Relaxed point defects in BiGa2S4 (P4/nnc)

Each is one defect in a periodic cell, named by the atoms that it adds and removes. Nearby atoms may have rearranged, and its site needn't be the most stable one. Unless it was free, the lattice is the bulk crystal's, which may come from another functional.

One interstitial Bi atom (Bi9Ga16S32, charge +3), loosely relaxed in r2SCAN:
57
Lattice="7.5939 7.5939 0 -7.5939 7.5939 0 0 0 12.1167" pbc="T T T"
S -0.725 0.732 1.521
Bi 1.9 1.902 1.472
S -3.154 3.157 1.542
S 0.64 4.448 1.547
S -4.428 6.947 1.535
S 3.077 6.866 1.512
S -0.645 8.228 1.541
Bi 1.898 9.489 1.473
S -3.065 10.662 1.518
S 0.728 12.126 1.518
Bi -1.888 13.288 1.64
Ga -1.945 1.98 3.074
Ga -5.61 5.75 3.071
Ga 1.828 5.659 3.072
Ga -1.85 9.41 3.071
S 3.136 4.471 4.536
S -6.921 6.932 4.535
S 4.47 8.266 4.543
S -0.667 10.723 4.532
S -0.677 3.117 4.576
S 0.694 6.92 4.584
S -3.121 8.284 4.58
S 3.112 12.073 4.579
Bi 1.902 1.903 4.653
Bi 1.901 9.497 4.656
Ga -1.904 1.906 6.088
Ga -5.696 5.709 6.085
Ga 1.902 5.68 6.088
Ga -1.886 9.499 6.084
Bi 5.689 5.7 6.63
Bi -1.899 5.694 7.493
S 0.695 4.449 7.572
S 3.288 6.77 7.578
S -4.488 6.936 7.572
S 6.782 8.103 7.568
S -0.659 8.288 7.569
S 4.461 10.695 7.581
S -2.975 10.885 7.572
S 0.507 12.213 7.57
Ga 1.985 5.561 9.099
Ga -5.78 5.82 9.094
Ga 5.583 9.401 9.099
Ga -1.77 9.576 9.095
S -4.521 4.546 10.548
S 0.727 6.836 10.549
S -0.744 3.069 10.556
Bi -1.896 5.694 10.616
S -3.041 8.317 10.55
Bi -1.894 13.287 10.619
S 3.164 4.375 10.673
S -6.956 7.007 10.669
S 4.391 8.223 10.672
S -0.582 10.753 10.671
Ga 1.838 5.586 12.08
Ga -5.63 5.799 12.077
Ga -1.791 9.429 12.081
Ga 5.592 9.556 12.083
